Relaxed point defects in TaNiB2 (I41/amd)

Each is one defect in a periodic cell, named by the atoms that it adds and removes. Nearby atoms may have rearranged, and its site needn't be the most stable one. Unless it was free, the lattice is the bulk crystal's, which may come from another functional.

One interstitial H atom (B32HNi16Ta16, net moment 0.1 μB), relaxed in r2SCAN with the lattice free:
65
Lattice="1.6377 -1.6382 -14.1285 -8.1834 1.6375 14.1292 -9.8205 9.8232 28.2584" pbc="T T T"
B -3.268 0.003 -4.006
B -1.632 0.001 -3.074
Ta -3.269 1.639 -2.234
B -4.904 0.002 -1.293
B -1.631 0.003 -1.294
Ni -6.536 0.002 -0.004
Ni -3.274 0.002 -0.004
Ni -4.905 1.635 -0.004
Ni -1.632 1.619 -0.008
B -3.284 1.624 1.293
B -6.54 1.637 3.073
B -3.271 1.638 3.073
Ta -4.905 1.637 4.85
Ta -8.178 1.637 4.852
B -6.541 3.276 5.79
Ni -6.542 1.64 7.063
Ni -3.269 1.64 7.062
Ni -4.906 3.276 7.062
B -8.178 1.64 8.338
B -4.907 1.64 8.338
Ta -6.542 3.276 9.277
B -8.178 1.64 10.122
B -8.176 4.914 10.118
B -6.542 1.639 11.052
B -6.542 4.913 11.054
Ta -8.178 3.276 11.896
Ta -8.177 6.55 11.895
B -9.814 4.914 12.769
B -6.542 4.914 12.836
Ni -8.16 4.914 14.124
Ni -4.924 4.915 14.124
H -9.815 4.913 14.441
B -8.162 3.262 15.421
B -8.163 6.567 15.422
Ta -9.816 4.914 16.4
Ta -6.543 4.914 16.356
B -11.454 6.553 17.203
B -8.178 6.553 17.202
B -11.457 4.914 18.139
B -8.173 4.915 18.138
Ta -13.088 6.554 18.98
Ta -9.815 6.553 18.981
B -11.453 4.914 19.918
B -11.452 8.187 19.918
Ni -9.816 4.914 21.191
Ni -11.452 6.551 21.192
Ni -8.18 6.552 21.192
Ni -9.816 8.189 21.194
B -13.09 6.551 22.466
B -9.815 6.551 22.465
Ta -11.453 4.913 23.402
Ta -11.453 8.192 23.403
B -13.091 6.552 24.247
B -11.453 6.551 25.155
Ta -13.09 8.188 26.025
Ni -11.453 8.209 28.25
Ni -14.726 8.193 28.254
B -13.105 8.205 29.551
Ta -14.726 9.825 30.487
Ta -11.454 9.826 30.483
B -16.363 9.826 32.263
B -13.088 9.826 32.263
B -16.363 9.825 34.046
Ni -14.726 9.826 35.322
Ta -16.363 9.828 37.535
